Crystal record: Li5HfNAs2 (P4/mmm)

Li5HfNAs2 was derived from Li5TiNAs2 (P4/mmm; itself a randomly generated crystal) by replacing Ti by Hf.

Method
We optimised the atoms and lattice with plane-wave PBEsol in Quantum ESPRESSO, keeping the symmetry. For comparison we relaxed it with the machine-learned potential MACE-MPA-0 and LDA (VASP).

Computing times, on virtual CPUs of a shared server
Method | k-points | One run
PBEsol (Quantum ESPRESSO) | 6×6×8 | 3.3 min on 8 CPUs
LDA (VASP) | 6×6×8 | not given
r2SCAN (VASP) | 6×6×8 | not given
MACE-MPA-0 | n/a | under 1 s on 1 CPU
One run is the wall time to compute the 9-atom cell from scratch, at fixed geometry with those k-points, plus any analysis of its bands, orbitals and charges, which differs between methods.

A machine-learned potential finds that this structure, once disturbed, distorts and gains at least 6 meV per atom. The density of states is a broadened average over interpolated bands, and can be 20% or more from the value at the Fermi level itself. A review of the runs doubts the density of states, as the k-mesh, or the interpolation on it, may be too coarse. A review of the runs doubts the density of states, as the average over energy may be far from the value at the Fermi level itself, and can even change the other way.

Structure
data_Li5HfNAs2
_symmetry_space_group_name_H-M 'P4/mmm'
_symmetry_Int_Tables_number 123
_cell_length_a 5.579
_cell_length_b 5.579
_cell_length_c 4.227
_cell_angle_alpha 90
_cell_angle_beta 90
_cell_angle_gamma 90
loop_
_atom_site_label
_atom_site_fract_x
_atom_site_fract_y
_atom_site_fract_z
Li1 0.5 0.5 0
Li2 0.2435 0.2435 0.5
N1 0 0 0.5
Hf1 0 0 0
As1 0 0.5 0

Stability
At 0 K, MACE-MPA-0 finds it unstable, with imaginary vibration at the zone centre (down to 125i cm⁻¹).

Properties
Formation energy (eV/atom): PBEsol gives −0.798, MACE-MPA-0 gives −0.789, LDA gives −0.879
Volume per atom (Å³): PBEsol gives 14.62, MACE-MPA-0 gives 14.66, LDA gives 14.23
Bulk modulus (GPa): MACE-MPA-0 gives 74
Density of states at E_F (states/eV per atom): PBEsol gives 0.11, LDA gives 0.11

It has no band gap in PBEsol.